Relaxed structures: Cmcm Pd3Te2(010) on P63/mmc ScAl3C3(0001)

3 cells of Pd3Te2(010) on 10 of ScAl3C3(0001), with [101] along [4-510]; the film is strained by +4.7% and −0.2% in the plane and −2.5% along its normal. The learned potential PET-MAD placed the film on the substrate, for up to three pairs of terminations. DFT then relaxed up to 6 Å on each side of the interface, with the rest of the substrate held and the rest of the film rigid, and the same atoms of each slab alone.

The interface (90 Al, 90 C, 36 Pd, 30 Sc and 24 Te atoms), relaxed in r2SCAN+rVV10:
270
Lattice="-1.6712 -8.684 0 10.0274 -5.7893 0 0 0 50.4" pbc="T T F"
Sc 6.807 -11.506 7.029
Sc -1.55 -8.611 7.029
Sc 5.135 -8.611 7.029
Sc 3.464 -5.717 7.029
Sc 1.793 -2.822 7.029
C 6.778 -13.456 8.074
C 5.107 -10.561 8.074
C 3.436 -7.666 8.074
C 1.765 -4.772 8.074
C 0.093 -1.877 8.074
C 8.265 -10.664 8.279
C -0.091 -7.769 8.279
C 6.594 -7.769 8.279
C 4.923 -4.874 8.279
C 3.251 -1.98 8.279
Al 3.245 -9.706 8.678
Al 1.574 -6.812 8.678
Al 8.259 -6.812 8.678
Al -0.097 -3.917 8.678
Al 6.588 -3.917 8.678
Al 8.45 -12.488 8.924
Al 0.094 -9.593 8.924
Al 6.779 -9.594 8.924
Al 5.108 -6.699 8.924
Al 3.436 -3.804 8.924
Al 5.005 -10.621 10.792
Al 8.358 -10.614 10.839
C 3.343 -9.651 10.792
Al 0.002 -7.719 10.839
Al 3.334 -7.726 10.792
Al 6.687 -7.719 10.839
C 1.672 -6.756 10.792
C 8.357 -6.756 10.792
Al 1.662 -4.832 10.792
Al 5.016 -4.825 10.839
Al 8.347 -4.832 10.792
C 0 -3.861 10.792
C 6.685 -3.861 10.792
Al -0.009 -1.937 10.792
Al 3.344 -1.93 10.839
C 8.348 -12.55 10.887
C 6.677 -9.655 10.887
C 5.005 -6.76 10.887
C 3.334 -3.866 10.887
C 1.663 -0.971 10.887
Al 8.356 -12.543 12.855
Al 3.342 -9.649 12.855
Al 6.685 -9.649 12.855
Al 1.671 -6.754 12.855
Al 5.014 -6.754 12.855
Al 8.356 -6.754 12.855
Al 0 -3.86 12.855
Al 3.342 -3.86 12.855
Al 6.685 -3.86 12.855
Al 1.671 -0.965 12.855
C 5.014 -10.614 13.564
C 8.356 -10.614 13.564
C 0 -7.719 13.564
C 3.342 -7.719 13.564
C 6.685 -7.719 13.564
C 1.671 -4.824 13.564
C 5.014 -4.824 13.564
C 8.356 -4.824 13.564
C 0 -1.93 13.564
C 3.342 -1.93 13.564
Sc 6.685 -11.579 15.02
Sc 1.671 -8.684 15.02
Sc 5.014 -8.684 15.02
Sc 8.356 -8.684 15.02
Sc 0 -5.789 15.02
Sc 3.343 -5.789 15.02
Sc 6.685 -5.789 15.02
Sc 1.671 -2.895 15.02
Sc 5.014 -2.895 15.02
Sc 0 0 15.02
C 8.356 -12.543 16.476
C 3.342 -9.649 16.476
C 6.685 -9.649 16.476
C 1.671 -6.754 16.476
C 5.014 -6.754 16.476
C 8.356 -6.754 16.476
C 0 -3.86 16.476
C 3.342 -3.86 16.476
C 6.685 -3.86 16.476
C 1.671 -0.965 16.476
Al 5.014 -10.614 17.185
Al 8.356 -10.614 17.185
Al 0 -7.719 17.185
Al 3.342 -7.719 17.185
Al 6.685 -7.719 17.185
Al 1.671 -4.824 17.185
Al 5.014 -4.824 17.185
Al 8.356 -4.824 17.185
Al 0 -1.93 17.185
Al 3.342 -1.93 17.185
Al 8.356 -12.543 19.193
C 5.014 -10.614 19.193
C 8.356 -10.614 19.193
Al 3.342 -9.649 19.193
Al 6.685 -9.649 19.193
C 0 -7.719 19.193
C 3.342 -7.719 19.193
C 6.685 -7.719 19.193
Al 1.671 -6.754 19.193
Al 5.014 -6.754 19.193
Al 8.356 -6.754 19.193
C 1.671 -4.824 19.193
C 5.014 -4.824 19.193
C 8.356 -4.824 19.193
Al 0 -3.86 19.193
Al 3.342 -3.86 19.193
Al 6.685 -3.86 19.193
C 0 -1.93 19.193
C 3.342 -1.93 19.193
Al 1.671 -0.965 19.193
Al 5.014 -10.614 21.201
Al 8.356 -10.614 21.201
Al 0 -7.719 21.201
Al 3.342 -7.719 21.201
Al 6.685 -7.719 21.201
Al 1.671 -4.824 21.201
Al 5.014 -4.824 21.201
Al 8.356 -4.824 21.201
Al 0 -1.93 21.201
Al 3.342 -1.93 21.201
C 8.356 -12.543 21.91
C 3.342 -9.649 21.91
C 6.685 -9.649 21.91
C 1.671 -6.754 21.91
C 5.014 -6.754 21.91
C 8.356 -6.754 21.91
C 0 -3.86 21.91
C 3.342 -3.86 21.91
C 6.685 -3.86 21.91
C 1.671 -0.965 21.91
Sc 6.685 -11.579 23.366
Sc 1.671 -8.684 23.366
Sc 5.014 -8.684 23.366
Sc 8.356 -8.684 23.366
Sc 0 -5.789 23.366
Sc 3.343 -5.789 23.366
Sc 6.685 -5.789 23.366
Sc 1.671 -2.895 23.366
Sc 5.014 -2.895 23.366
Sc 0 0 23.366
C 5.014 -10.614 24.821
C 8.356 -10.614 24.821
C 0 -7.719 24.821
C 3.342 -7.719 24.821
C 6.685 -7.719 24.821
C 1.671 -4.824 24.821
C 5.014 -4.824 24.821
C 8.356 -4.824 24.821
C 0 -1.93 24.821
C 3.342 -1.93 24.821
Al 8.356 -12.543 25.53
Al 3.342 -9.649 25.53
Al 6.685 -9.649 25.53
Al 1.671 -6.754 25.53
Al 5.014 -6.754 25.53
Al 8.356 -6.754 25.53
Al 0 -3.86 25.53
Al 3.342 -3.86 25.53
Al 6.685 -3.86 25.53
Al 1.671 -0.965 25.53
Al 5.024 -10.612 27.362
Al 0.005 -1.926 27.432
C 5.002 -12.532 27.481
C 3.351 -9.679 27.5
C 5.013 -6.756 27.547
C 1.685 -6.747 27.542
Al 1.663 -4.824 27.465
C -0.006 -3.851 27.548
Al 6.689 -13.497 27.609
C 8.372 -12.545 27.559
Al 8.363 -10.624 27.552
C 6.686 -9.656 27.561
Al 3.349 -7.74 27.607
C 8.364 -6.757 27.556
Al 4.995 -4.824 27.59
C 3.321 -3.871 27.557
C 1.659 -0.973 27.579
Al 0.021 -7.727 27.735
Al 6.682 -7.715 27.693
Al 3.326 -1.944 27.719
Al 5.022 -12.474 29.429
Al 3.444 -9.681 29.465
Al 8.313 -12.591 29.609
Al 6.638 -9.744 29.588
Al 1.776 -6.685 29.563
Al 4.897 -6.741 29.582
Al 8.484 -6.726 29.569
Al 3.244 -3.942 29.627
Al 0.058 -3.815 29.577
Al 1.543 -1.046 29.669
C 8.259 -4.825 30.037
C 1.735 -10.612 30.139
C 3.309 -7.824 30.063
C 0.082 -7.7 30.172
C 6.708 -7.691 30.204
C 5.053 -4.777 30.17
C 5.008 -10.674 30.275
C 8.383 -10.609 30.324
C 1.579 -4.862 30.265
C -0.091 -1.988 30.338
Sc 6.663 -5.715 31.34
Sc 1.718 -8.742 31.41
Pd 4.956 -8.629 31.536
Sc -0.003 -5.848 31.54
Sc 5.027 -2.909 31.452
Sc 8.246 -8.724 31.552
Pd 6.574 -12.029 31.72
Pd 2.082 -4.005 32.19
Pd 0.639 -1.581 32.381
Te 8.405 -13.643 33.235
Te 2.434 -6.876 33.545
Te 6.029 -10.097 33.574
Pd 3.333 -9.436 33.688
Te -0.145 -3.836 33.825
Pd 4.389 -12.152 33.854
Te 3.391 -2.783 34.046
Te 6.644 -6.276 34.058
Pd 0.617 -9.068 34.477
Pd 0.156 -6.331 34.834
Pd 9.223 -7.172 34.913
Pd 4.213 -5.32 34.988
Pd 6.591 -13.146 35.109
Pd 5.192 -8.11 35.203
Pd 5.999 -10.601 36.437
Pd -0.223 -3.855 36.519
Pd 3.643 -2.878 36.634
Te 8.383 -12.069 36.874
Te 1.191 -1.384 36.875
Te 3.426 -9.103 36.986
Te 7.394 -8.243 36.999
Te 2.234 -5.326 36.99
Te 6.17 -4.283 36.971
Pd 0.885 -7.722 37.256
Pd 8.784 -5.849 37.426
Pd 4.721 -6.677 37.459
Pd 6.227 -12.03 38.994
Pd 1.535 -10.143 38.994
Pd 5.434 -9.178 38.994
Pd 9.334 -8.213 38.994
Pd 0.099 -5.276 38.994
Pd 3.998 -4.311 38.994
Te 0.809 -7.711 40.017
Te 4.709 -6.746 40.017
Te 8.608 -5.782 40.017
Te 3.881 -11.084 40.101
Te 7.78 -10.119 40.101
Te 1.653 -3.365 40.101
Pd 8.49 -12.515 41.16
Pd 3.153 -8.685 41.162
Pd 7.052 -7.72 41.162
Pd 2.362 -5.761 41.16
Pd 6.262 -4.796 41.16
Pd 0.924 -0.966 41.162
Pd 3.88 -11.082 42.711
Pd 7.779 -10.117 42.711
Pd 1.651 -3.363 42.711
Te 6.418 -12.559 43.179
Te 1.347 -9.611 43.182
Te 5.247 -8.646 43.182
Te 9.146 -7.682 43.182
Te 0.29 -5.805 43.179
Te 4.19 -4.84 43.179
Pd -1.132 -8.188 43.417
Pd 2.768 -7.223 43.417
Pd 6.668 -6.258 43.417

The strained slab of Cmcm Pd3Te2(010) alone (36 Pd and 24 Te atoms), relaxed in r2SCAN+rVV10:
60
Lattice="-1.6712 -8.684 0 10.0274 -5.7893 0 0 0 24" pbc="T T F"
Te 1.501 -7.134 6.832
Te 5.449 -10.913 7.006
Te 9.413 -5.624 7.047
Pd 6.693 -4.846 6.951
Pd 3.273 -9.22 7.086
Te 5.164 -6.916 7.058
Te 3.118 -2.646 7.387
Te 8.975 -9.826 7.704
Pd 0.512 -2.027 8.186
Pd 7.765 -7.237 8.29
Pd -0.63 -6.747 8.332
Pd 1.449 -4.827 8.252
Pd 4.27 -4.854 8.405
Pd 0.936 -9.072 8.735
Pd 5.474 -8.778 8.766
Pd 6.62 -12.74 8.87
Pd 3.768 -11.153 9.034
Pd 2.958 -7.198 9.058
Pd 2.894 -2.921 10.069
Pd -0.461 -3.891 10.315
Pd 6.045 -10.682 10.521
Te 7.219 -8.234 10.743
Te 6.112 -4.447 10.728
Te 8.363 -12.12 10.779
Te 3.294 -9.184 10.814
Te 0.954 -1.262 10.789
Te 2.232 -5.371 10.864
Pd 8.462 -5.79 11.118
Pd 0.819 -7.721 11.174
Pd 4.721 -6.816 11.173
Pd 6.203 -12.085 12.784
Pd 1.511 -10.198 12.784
Pd 5.411 -9.233 12.784
Pd 9.31 -8.268 12.784
Pd 0.075 -5.33 12.784
Pd 3.975 -4.365 12.784
Te 0.786 -7.766 13.807
Te 4.685 -6.801 13.807
Te 8.585 -5.836 13.807
Te 3.857 -11.139 13.891
Te 7.757 -10.174 13.891
Te 1.629 -3.42 13.891
Pd 8.467 -12.57 14.95
Pd 2.339 -5.815 14.95
Pd 6.238 -4.851 14.95
Pd 3.129 -8.74 14.952
Pd 7.029 -7.775 14.952
Pd 0.901 -1.02 14.952
Pd 3.856 -11.137 16.501
Pd 7.756 -10.172 16.501
Pd 1.628 -3.418 16.501
Te 6.394 -12.614 16.969
Te 1.323 -9.666 16.972
Te 5.223 -8.701 16.972
Te 9.123 -7.736 16.972
Te 0.266 -5.859 16.969
Te 4.166 -4.894 16.969
Pd -1.155 -8.243 17.207
Pd 2.744 -7.278 17.207
Pd 6.644 -6.313 17.207

The interface (90 Al, 90 C, 36 Pd, 30 Sc and 24 Te atoms), relaxed in r2SCAN+rVV10:
270
Lattice="-1.6712 -8.684 0 10.0274 -5.7893 0 0 0 50.4" pbc="T T F"
Sc 6.807 -11.506 7.001
Sc -1.55 -8.611 7.001
Sc 5.135 -8.611 7.001
Sc 3.464 -5.717 7.001
Sc 1.793 -2.822 7.001
C 6.778 -13.456 8.045
C 5.107 -10.561 8.045
C 3.436 -7.666 8.045
C 1.765 -4.772 8.045
C 0.093 -1.877 8.045
C 8.265 -10.664 8.251
C -0.091 -7.769 8.251
C 6.594 -7.769 8.251
C 4.923 -4.874 8.251
C 3.251 -1.98 8.251
Al 3.245 -9.706 8.65
Al 1.574 -6.812 8.65
Al 8.259 -6.812 8.65
Al -0.097 -3.917 8.65
Al 6.588 -3.917 8.65
Al 8.45 -12.488 8.896
Al 0.094 -9.593 8.896
Al 6.779 -9.594 8.896
Al 5.108 -6.699 8.896
Al 3.436 -3.804 8.896
Al 5.005 -10.621 10.764
Al 8.358 -10.614 10.81
C 3.343 -9.651 10.764
Al 0.002 -7.719 10.81
Al 3.334 -7.726 10.764
Al 6.687 -7.719 10.81
C 1.672 -6.756 10.764
C 8.357 -6.756 10.764
Al 1.662 -4.832 10.764
Al 5.016 -4.825 10.81
Al 8.347 -4.832 10.764
C 0 -3.861 10.764
C 6.685 -3.861 10.764
Al -0.009 -1.937 10.764
Al 3.344 -1.93 10.81
C 8.348 -12.55 10.858
C 6.677 -9.655 10.858
C 5.005 -6.76 10.858
C 3.334 -3.866 10.858
C 1.663 -0.971 10.858
Al 8.356 -12.543 12.827
Al 3.342 -9.649 12.827
Al 6.685 -9.649 12.827
Al 1.671 -6.754 12.827
Al 5.014 -6.754 12.827
Al 8.356 -6.754 12.827
Al 0 -3.86 12.827
Al 3.342 -3.86 12.827
Al 6.685 -3.86 12.827
Al 1.671 -0.965 12.827
C 5.014 -10.614 13.536
C 8.356 -10.614 13.536
C 0 -7.719 13.536
C 3.342 -7.719 13.536
C 6.685 -7.719 13.536
C 1.671 -4.824 13.536
C 5.014 -4.824 13.536
C 8.356 -4.824 13.536
C 0 -1.93 13.536
C 3.342 -1.93 13.536
Sc 6.685 -11.579 14.992
Sc 1.671 -8.684 14.992
Sc 5.014 -8.684 14.992
Sc 8.356 -8.684 14.992
Sc 0 -5.789 14.992
Sc 3.343 -5.789 14.992
Sc 6.685 -5.789 14.992
Sc 1.671 -2.895 14.992
Sc 5.014 -2.895 14.992
Sc 0 0 14.992
C 8.356 -12.543 16.448
C 3.342 -9.649 16.448
C 6.685 -9.649 16.448
C 1.671 -6.754 16.448
C 5.014 -6.754 16.448
C 8.356 -6.754 16.448
C 0 -3.86 16.448
C 3.342 -3.86 16.448
C 6.685 -3.86 16.448
C 1.671 -0.965 16.448
Al 5.014 -10.614 17.156
Al 8.356 -10.614 17.156
Al 0 -7.719 17.156
Al 3.342 -7.719 17.156
Al 6.685 -7.719 17.156
Al 1.671 -4.824 17.156
Al 5.014 -4.824 17.156
Al 8.356 -4.824 17.156
Al 0 -1.93 17.156
Al 3.342 -1.93 17.156
Al 8.356 -12.543 19.164
C 5.014 -10.614 19.164
C 8.356 -10.614 19.164
Al 3.342 -9.649 19.164
Al 6.685 -9.649 19.164
C 0 -7.719 19.164
C 3.342 -7.719 19.164
C 6.685 -7.719 19.164
Al 1.671 -6.754 19.164
Al 5.014 -6.754 19.164
Al 8.356 -6.754 19.164
C 1.671 -4.824 19.164
C 5.014 -4.824 19.164
C 8.356 -4.824 19.164
Al 0 -3.86 19.164
Al 3.342 -3.86 19.164
Al 6.685 -3.86 19.164
C 0 -1.93 19.164
C 3.342 -1.93 19.164
Al 1.671 -0.965 19.164
Al 5.014 -10.614 21.172
Al 8.356 -10.614 21.172
Al 0 -7.719 21.172
Al 3.342 -7.719 21.172
Al 6.685 -7.719 21.172
Al 1.671 -4.824 21.172
Al 5.014 -4.824 21.172
Al 8.356 -4.824 21.172
Al 0 -1.93 21.172
Al 3.342 -1.93 21.172
C 8.356 -12.543 21.881
C 3.342 -9.649 21.881
C 6.685 -9.649 21.881
C 1.671 -6.754 21.881
C 5.014 -6.754 21.881
C 8.356 -6.754 21.881
C 0 -3.86 21.881
C 3.342 -3.86 21.881
C 6.685 -3.86 21.881
C 1.671 -0.965 21.881
Sc 6.685 -11.579 23.337
Sc 1.671 -8.684 23.337
Sc 5.014 -8.684 23.337
Sc 8.356 -8.684 23.337
Sc 0 -5.789 23.337
Sc 3.343 -5.789 23.337
Sc 6.685 -5.789 23.337
Sc 1.671 -2.895 23.337
Sc 5.014 -2.895 23.337
Sc 0 0 23.337
C 5.014 -10.614 24.793
C 8.356 -10.614 24.793
C 0 -7.719 24.793
C 3.342 -7.719 24.793
C 6.685 -7.719 24.793
C 1.671 -4.824 24.793
C 5.014 -4.824 24.793
C 8.356 -4.824 24.793
C 0 -1.93 24.793
C 3.342 -1.93 24.793
Al 8.356 -12.543 25.502
Al 3.342 -9.649 25.502
Al 6.685 -9.649 25.502
Al 1.671 -6.754 25.502
Al 5.014 -6.754 25.502
Al 8.356 -6.754 25.502
Al 0 -3.86 25.502
Al 3.342 -3.86 25.502
Al 6.685 -3.86 25.502
Al 1.671 -0.965 25.502
Al 3.362 -7.713 27.344
Al 5.014 -10.606 27.37
C -0.016 -3.876 27.442
Al 0.007 -1.945 27.385
C 8.355 -12.559 27.531
C 5.008 -12.52 27.487
C 6.666 -9.656 27.535
C 3.343 -9.636 27.515
C 1.705 -6.757 27.543
C 5.014 -6.757 27.542
C 8.379 -6.776 27.487
Al 1.667 -4.82 27.47
C 3.335 -3.86 27.528
C 1.664 -0.961 27.526
Al 8.33 -10.639 27.619
Al 5.017 -4.813 27.643
Al 0.004 -7.704 27.666
Al 6.704 -7.726 27.72
Al 8.349 -4.838 27.655
Al 3.334 -1.929 27.654
Al 0.001 -3.857 29.391
Al 5.082 -12.445 29.491
Al 3.416 -9.593 29.51
Al 8.494 -6.753 29.499
Al 1.536 -1.012 29.549
Al 8.248 -12.599 29.63
Al 6.572 -9.728 29.605
Al 4.955 -6.775 29.577
Al 1.786 -6.707 29.567
Al 3.244 -3.942 29.569
C 8.261 -4.887 30.006
C 8.398 -10.607 30.128
C 6.767 -7.693 30.111
C 1.559 -4.815 30.137
C 1.675 -10.585 30.163
C 0.061 -7.684 30.189
C 5.055 -4.781 30.163
C -0.037 -2.053 30.17
C 4.919 -10.628 30.275
C 3.32 -7.771 30.312
Sc 8.335 -8.759 31.435
Sc 0.011 -5.761 31.414
Sc 6.779 -5.724 31.364
Sc 4.922 -2.917 31.412
Sc 1.467 -8.798 31.513
Pd 1.282 -3.09 31.657
Pd 5.701 -10.214 32.291
Te 4.168 -7.927 32.308
Te 0.83 -0.906 33.201
Te 2.111 -4.609 33.642
Te 8.171 -11.23 33.65
Pd 3.292 -9.867 33.807
Te 6.327 -3.71 33.759
Pd 2.136 -7.284 33.88
Te 7.246 -7.32 33.855
Pd 4.6 -5.792 33.89
Pd 8.74 -5.068 33.856
Pd 0.939 -9.436 35.173
Pd 6.076 -10.705 35.259
Pd 3.873 -3.388 35.374
Pd 9.414 -7.494 35.468
Pd 0.016 -4.525 35.466
Pd 5.263 -8.072 35.562
Te 0.909 -7.035 36.384
Te 7.061 -13.562 36.59
Te 3.813 -10.191 36.581
Te 1.597 -2.648 36.646
Te 7.835 -9.312 36.69
Te 4.711 -5.755 36.651
Pd 8.755 -11.757 37.688
Pd -0.741 -8.836 37.658
Pd 3.212 -7.782 37.656
Pd 7.133 -6.783 37.669
Pd 2.318 -5.065 37.665
Pd 6.443 -3.959 37.681
Pd 3.988 -10.243 39.266
Pd 7.888 -9.278 39.266
Pd 1.76 -2.524 39.266
Te 6.502 -11.669 39.705
Te 1.473 -8.825 39.708
Te 5.372 -7.86 39.708
Te 9.272 -6.895 39.708
Te 0.374 -4.915 39.705
Te 4.273 -3.95 39.705
Pd -1.026 -7.35 40.106
Pd 2.873 -6.385 40.106
Pd 6.773 -5.42 40.106
Pd 4.424 -11.608 41.67
Pd 8.324 -10.643 41.67
Pd 3.524 -8.883 41.672
Pd 7.423 -7.918 41.672
Pd 2.196 -3.889 41.67
Pd 1.295 -1.163 41.672
Te -1.032 -7.35 42.753
Te 2.868 -6.385 42.753
Te 6.767 -5.42 42.753
Te 2.022 -10.731 43.01
Te 5.922 -9.766 43.01
Te -0.206 -3.012 43.01
Pd 6.69 -12.222 43.443
Pd 1.272 -8.269 43.444
Pd 5.172 -7.304 43.444
Pd 9.071 -6.34 43.444
Pd 0.562 -5.467 43.443
Pd 4.462 -4.503 43.443

The strained slab of Cmcm Pd3Te2(010) alone (36 Pd and 24 Te atoms), relaxed in r2SCAN+rVV10:
60
Lattice="-1.6712 -8.684 0 10.0274 -5.7893 0 0 0 25.6" pbc="T T F"
Te 4.087 -7.929 7.359
Pd 6.072 -9.56 8.092
Pd -0.292 -3.014 8.138
Te 4.617 -12.242 8.283
Te 8.244 -11.074 8.377
Te 7.432 -7.296 8.373
Te 0.828 -0.624 8.441
Te 2.076 -4.63 8.631
Pd 4.797 -5.736 8.816
Pd 7.089 -13.476 8.904
Pd 3.401 -9.945 8.906
Pd 2.464 -7.197 9.306
Pd 1.054 -9.384 10.31
Pd 3.806 -3.41 10.265
Pd 6.155 -11.18 10.361
Pd -0.049 -4.538 10.396
Pd 5.506 -8.205 10.455
Pd 9.233 -7.325 10.462
Te 0.888 -6.938 11.437
Te 6.984 -13.584 11.534
Te 3.829 -10.268 11.491
Te 4.791 -5.805 11.458
Te 7.715 -9.331 11.591
Te 1.557 -2.686 11.574
Pd 3.253 -7.814 12.481
Pd 8.606 -11.755 12.585
Pd -0.764 -8.844 12.595
Pd 7.086 -6.824 12.567
Pd 2.462 -5.059 12.635
Pd 6.378 -3.981 12.611
Pd 3.953 -10.269 14.186
Pd 7.853 -9.304 14.186
Pd 1.725 -2.55 14.186
Te 6.466 -11.695 14.625
Te 1.438 -8.85 14.628
Te 5.337 -7.885 14.628
Te 9.237 -6.921 14.628
Te 0.339 -4.941 14.625
Te 4.238 -3.976 14.625
Pd -1.061 -7.376 15.027
Pd 2.838 -6.411 15.027
Pd 6.738 -5.446 15.027
Pd 4.389 -11.633 16.59
Pd 8.289 -10.668 16.59
Pd 3.489 -8.908 16.592
Pd 7.388 -7.943 16.592
Pd 2.161 -3.914 16.59
Pd 1.26 -1.189 16.592
Te -1.067 -7.376 17.673
Te 2.833 -6.411 17.673
Te 6.732 -5.446 17.673
Te 1.987 -10.757 17.93
Te 5.887 -9.792 17.93
Te -0.241 -3.038 17.93
Pd 6.655 -12.247 18.363
Pd 1.237 -8.295 18.364
Pd 5.137 -7.33 18.364
Pd 9.036 -6.365 18.364
Pd 0.527 -5.493 18.363
Pd 4.427 -4.528 18.363
